Relaxed surfaces of STe4Mg5 (I-4)

Miller indices refer to the conventional cell with roughly a = 9.9 Å, c = 6.3 Å. A slab's termination, or an adsorbate's site, needn't be the most stable one. Unless it was free, the lattice is the bulk crystal's, which may come from another functional.

A (120) slab (25 Mg, 5 S and 20 Te atoms), relaxed in r2SCAN+rVV10:
50
Lattice="6.2723 0 0 0 22.1773 0 0 0 23.5459" pbc="T T F"
Te 3.096 6.731 7.018
Te 3.115 15.554 7.07
Te 3.111 19.819 7.141
Te 3.033 2.23 7.153
S 3.171 11.11 7.503
Mg 4.445 4.472 7.698
Mg 4.274 9.041 7.827
Mg 4.236 13.199 7.817
Mg 4.367 22.139 7.754
Mg 4.582 17.676 7.929
Mg 1.728 6.646 9.424
Mg 1.579 15.729 9.376
Mg 1.79 11.114 9.468
Te 0.13 13.348 9.49
Mg 1.569 19.759 9.451
Te 0.113 4.381 9.623
Te 0.127 8.903 9.552
S 0.112 17.737 9.562
Te 0.125 22.154 9.584
Mg 1.848 2.19 9.662
Mg 4.989 17.774 11.614
Mg 4.649 0.176 11.745
Te 3.229 15.595 11.658
Te 3.216 19.951 11.733
S 3.219 2.218 11.773
Mg 4.649 4.259 11.801
Te 3.216 6.662 11.813
Mg 4.823 13.306 11.773
Mg 4.989 8.839 11.932
Te 3.229 11.017 11.887
Te 0.113 0.054 13.923
Mg 1.848 2.245 13.884
Te 0.125 4.459 13.962
S 0.112 8.876 13.984
Te 0.127 17.709 13.994
Mg 1.569 6.854 14.095
Te 0.13 13.265 14.056
Mg 1.79 15.499 14.078
Mg 1.728 19.967 14.122
Mg 1.579 10.884 14.17
Mg 4.582 8.936 15.617
Mg 4.236 13.414 15.729
Mg 4.274 17.572 15.719
Mg 4.367 4.473 15.792
Mg 4.445 22.14 15.848
S 3.171 15.503 16.043
Te 3.033 2.206 16.393
Te 3.111 6.794 16.405
Te 3.115 11.059 16.476
Te 3.096 19.882 16.528

A (312) slab (25 Mg, 5 S and 20 Te atoms), relaxed in r2SCAN+rVV10 with the first 10 atoms held:
50
Lattice="7.6824 0 0 2.5613 18.1074 0 0 0 23.5966" pbc="T T F"
Mg 2.47 4.426 11.595
Te 7.635 10.87 11.75
Mg 5.121 0.906 11.793
Te 5.147 3.678 11.774
Te 2.528 7.197 11.825
Mg 5.098 12.008 11.814
S 5.122 14.486 11.793
Mg 2.784 15.306 11.763
Te 2.616 18.092 11.825
Mg 7.574 8.097 12.001
Te 0.197 0.205 7.084
Te 2.565 7.267 7.123
Te 5.156 3.71 7.161
Te 5.344 14.543 7.199
S 7.732 10.862 7.448
Mg 5.417 1.088 7.737
Mg 5.638 11.913 7.782
Mg 2.951 15.693 7.757
Mg 7.98 8.546 7.883
Mg 2.74 4.682 7.962
Mg 6.569 4.418 9.444
Mg 8.908 11.716 9.365
Mg 1.22 1.124 9.504
Mg 3.769 8.089 9.471
S 1.259 3.618 9.588
Te 6.393 7.188 9.648
Te 3.852 10.872 9.562
Te 8.963 14.488 9.568
Te 6.318 18.074 9.591
Mg 6.274 15.278 9.71
Mg 6.258 15.296 13.884
Te 1.225 3.626 13.955
S 6.396 7.24 14.009
Te 3.831 10.82 13.979
Te 8.934 14.471 13.953
Mg 6.359 4.747 14.104
Mg 4.022 8.028 14.09
Mg 8.877 11.693 14.141
Te 6.388 18.082 14.065
Mg 1.211 0.867 14.224
Mg 7.904 8.244 15.646
Mg 5.649 1.136 15.754
Mg 2.934 4.722 15.779
Mg 2.806 15.823 15.759
Mg 5.384 12.012 15.871
S 0.028 0.043 16.146
Te 2.672 7.328 16.416
Te 5.186 14.662 16.369
Te 5.352 3.741 16.487
Te 7.726 10.818 16.501

A (130) slab (40 Mg, 8 S and 32 Te atoms), relaxed in r2SCAN+rVV10 with the first 30 atoms held:
80
Lattice="12.5447 0 0 3.1362 15.6817 0 0 0 26.8654" pbc="T T F"
Te 3.145 11.287 11.173
Te 9.417 11.287 11.173
Mg 4.543 13.661 11.586
Mg 10.815 13.661 11.586
S 0 0 11.865
S 6.272 0 11.865
Mg 1.407 2.021 12.143
Mg 7.679 2.021 12.143
Te 6.281 4.394 12.556
Te 12.553 4.394 12.556
Mg 1.73 6.551 12.98
Mg 8.002 6.551 12.98
Te 6.264 8.718 13.122
Te 12.536 8.718 13.122
Mg 7.84 10.977 13.433
Mg 14.113 10.977 13.433
Te 6.264 13.237 13.743
Te 12.536 13.237 13.743
Mg 8.002 15.403 13.886
Mg 14.274 15.403 13.886
Te 3.145 1.878 14.31
Te 9.417 1.878 14.31
Mg 4.543 4.252 14.722
Mg 10.815 4.252 14.722
S 3.136 6.273 15.001
S 9.409 6.273 15.001
Mg 4.543 8.294 15.279
Mg 10.815 8.294 15.279
Te 3.145 10.667 15.692
Te 9.417 10.667 15.692
Te 11.952 0.476 7.21
Te 6.449 0.646 7.313
Mg 9.149 0.331 7.717
Te 12.326 5.064 7.779
Te 5.955 5.276 7.849
Mg 0.899 2.602 8.1
Mg 7.286 3.008 8.28
S 12.46 9.31 8.79
S 6.21 9.44 8.839
Mg 13.557 7.202 8.899
Mg 7.295 7.345 8.959
Te 6.087 13.895 9.264
Mg 13.62 11.255 9.411
Te 12.467 13.721 9.358
Mg 7.228 11.477 9.5
Mg 4.928 0.113 9.694
Mg 14.445 15.652 9.815
Te 3.059 2.344 9.878
Te 9.422 2.347 9.989
Mg 4.633 4.653 10.218
Mg 11.041 4.653 10.182
Te 3.119 6.93 10.631
Te 9.426 6.871 10.618
Mg 4.826 9.114 10.763
Mg 11.077 9.094 10.753
Mg 11.076 12.841 16.107
Mg 4.826 12.857 16.107
Te 9.391 15.033 16.238
Te 3.152 15.072 16.243
Mg 7.755 1.635 16.645
Mg 1.64 1.604 16.684
Te 12.554 3.905 16.879
Te 6.192 3.948 16.993
Mg 1.899 6.268 17.049
Mg 8.064 6.182 17.176
Mg 7.228 10.531 17.38
Mg 13.625 10.648 17.449
Te 12.467 8.197 17.503
Te 6.098 8.098 17.599
Mg 13.555 14.673 17.903
S 6.21 12.576 18.041
Mg 7.29 14.687 17.968
S 12.456 12.581 18.063
Mg 10.405 3.284 18.584
Mg 4.037 3.637 18.769
Te 9.064 1.03 19.03
Te 2.932 1.167 19.076
Mg 12.292 5.925 19.159
Te 9.586 5.645 19.558
Te 2.548 5.768 19.655

A (110) slab (20 Mg, 4 S and 16 Te atoms), relaxed in r2SCAN+rVV10 with the first 16 atoms held:
40
Lattice="7.6824 0 0 2.5613 11.4518 0 0 0 28.3462" pbc="T T F"
S 0 0 11.4
S 5.122 5.726 11.4
Mg 3.932 3.653 12.054
Mg 9.054 9.379 12.054
Te 1.255 3.987 12.746
Te 6.377 9.713 12.746
Mg 7.706 1.551 13.332
Mg 5.145 7.277 13.332
Te 5.169 2.321 14.173
Te 2.609 8.047 14.173
Mg 3.841 0 14.906
Mg 1.281 5.726 14.906
Te 1.226 0.558 15.639
Te 6.348 6.284 15.639
Mg 5.23 3.88 16.48
Mg 2.67 9.606 16.48
Te 9.585 11.26 7.256
Mg 1.311 1.603 8.222
Mg 8.106 9.29 8.345
Te 5.359 9.249 8.411
Te 7.227 3.63 8.521
Mg 6.245 1.196 9.513
Mg 4.215 7.196 9.722
Te 3.549 1.778 9.915
Te 9.172 7.415 10.028
Mg 7.506 5.19 10.704
Mg 4.886 10.844 10.694
Te 2.61 4.833 17.171
Te 7.694 10.305 17.157
Mg 1.426 2.328 17.712
Mg 5.99 8.104 17.894
S 6.712 2.95 18.186
Mg 7.841 5.082 18.511
S 3.717 8.857 18.516
Mg 5.475 0.978 19.194
Mg 9.094 8.89 19.591
Te 2.901 1.644 19.916
Mg 3.978 10.874 19.928
Te 7.158 7.05 20.154
Te 9.297 11.053 21.22
